Relaxed crystal structures

WNi (P21/m), relaxed in r2SCAN:
{"group": "P2_1/m", "cell": {"a": 2.603, "b": 4.189, "c": 4.824, "beta": 96.98}, "sites": [["W", "2e", 0.1054, 0.25, 0.3356], ["Ni", "2e", 0.4908, 0.25, 0.863]]}

Ta2Ni3 (P4/nmm), relaxed in r2SCAN:
{"group": "P4/nmm", "origin": 2, "cell": {"a": 3.142, "c": 13.617}, "sites": [["Ta", "2c", 0.25, 0.25, 0.0677], ["Ta", "2c", 0.25, 0.25, 0.644], ["Ni", "2c", 0.25, 0.25, 0.2606], ["Ni", "2c", 0.25, 0.25, 0.452], ["Ni", "2c", 0.25, 0.25, 0.8365]]}

ZrNi4Sn (F-43m), relaxed in PBEsol:
{"group": "F-43m", "cell": {"a": 6.836}, "sites": [["Zr", "4a", 0, 0, 0], ["Ni", "16e", 0.6253, 0.6253, 0.6253], ["Sn", "4c", 0.25, 0.25, 0.25]]}

TiNiRh2 (P4/mmm), relaxed in r2SCAN:
{"group": "P4/mmm", "cell": {"a": 3.824, "c": 3.594}, "sites": [["Ti", "1a", 0, 0, 0], ["Ni", "1c", 0.5, 0.5, 0], ["Rh", "2e", 0, 0.5, 0.5]]}

TiNiRh2 (P4/mmm), no spin, relaxed in r2SCAN:
{"group": "P4/mmm", "cell": {"a": 3.826, "c": 3.589}, "sites": [["Ti", "1a", 0, 0, 0], ["Ni", "1c", 0.5, 0.5, 0], ["Rh", "2e", 0, 0.5, 0.5]]}

NiRh3 (Pm-3m), no spin, relaxed in r2SCAN:
{"group": "Pm-3m", "cell": {"a": 3.735}, "sites": [["Ni", "1a", 0, 0, 0], ["Rh", "3c", 0, 0.5, 0.5]]}

Ta2Ni3 (I4/mmm), relaxed in r2SCAN:
{"group": "I4/mmm", "cell": {"a": 3.146, "c": 13.647}, "sites": [["Ta", "4e", 0, 0, 0.3912], ["Ni", "2a", 0, 0, 0], ["Ni", "4e", 0, 0, 0.2016]]}
